Relaxed point defects in TaTi6Pd9 (Fmmm)

Each is one defect in a periodic cell, named by the atoms that it adds and removes. Nearby atoms may have rearranged, and its site needn't be the most stable one. Unless it was free, the lattice is the bulk crystal's, which may come from another functional.

One interstitial C atom (CPd36Ta4Ti24), relaxed in r2SCAN with the lattice free:
65
Lattice="6.5202 0 0 -3.2601 6.5188 0 16.3005 0.0001 23.6259" pbc="T T T"
Ti 6.521 0.006 1.725
Ti 0.001 3.252 1.688
Ti 3.261 3.277 1.688
Ti 3.261 0.006 2.054
Pd 1.576 1.685 3.019
Pd 4.946 1.685 3.019
Pd 1.686 4.845 3.019
Pd 4.836 4.845 3.019
Pd 3.261 0.006 4.69
Pd 6.521 0.006 4.677
Pd 3.261 3.211 4.692
Pd 6.521 3.319 4.692
Ti 4.903 1.637 6.044
Ti 8.139 1.637 6.044
Ti 4.879 4.893 6.044
Ti 8.164 4.893 6.044
Pd 6.521 0.006 7.419
Pd 9.781 0.006 7.43
Pd 6.521 3.275 7.426
Pd 9.781 3.255 7.426
Pd 8.144 1.635 9.022
Pd 11.418 1.635 9.022
Pd 4.884 4.895 9.022
Pd 8.158 4.895 9.022
Ti 9.781 0.006 10.232
Ti 13.041 0.006 10.241
Ti 6.521 3.269 10.234
Ti 9.781 3.261 10.234
Pd 8.151 1.639 11.806
Pd 11.411 1.639 11.806
Pd 8.151 4.891 11.806
Pd 11.411 4.891 11.806
Ti 9.781 0.006 13.372
Ti 13.041 0.006 13.381
Ti 9.781 3.269 13.379
Ti 13.041 3.261 13.379
Pd 11.404 1.635 14.59
Pd 14.678 1.635 14.59
Pd 8.144 4.895 14.59
Pd 11.418 4.895 14.59
Pd 13.041 0.006 16.182
Pd 16.301 0.006 16.193
Pd 9.781 3.275 16.187
Pd 13.041 3.255 16.187
Ti 11.399 1.637 17.568
Ti 14.684 1.637 17.568
Ti 11.424 4.893 17.568
Ti 14.659 4.893 17.568
Pd 16.301 0.006 18.936
Pd 19.561 0.006 18.923
Pd 13.041 3.211 18.921
Pd 16.301 3.319 18.921
Pd 14.727 1.685 20.594
Pd 17.876 1.685 20.594
Pd 14.616 4.845 20.594
Pd 17.987 4.845 20.594
Ti 19.561 0.006 21.558
Ti 16.301 0.006 21.888
Ti 16.301 3.253 21.924
Ti 19.561 3.278 21.924
C 19.561 0.006 23.619
Ta 18.055 1.528 23.619
Ta 21.068 1.528 23.619
Ta 14.794 5.002 23.619
Ta 17.808 5.002 23.619
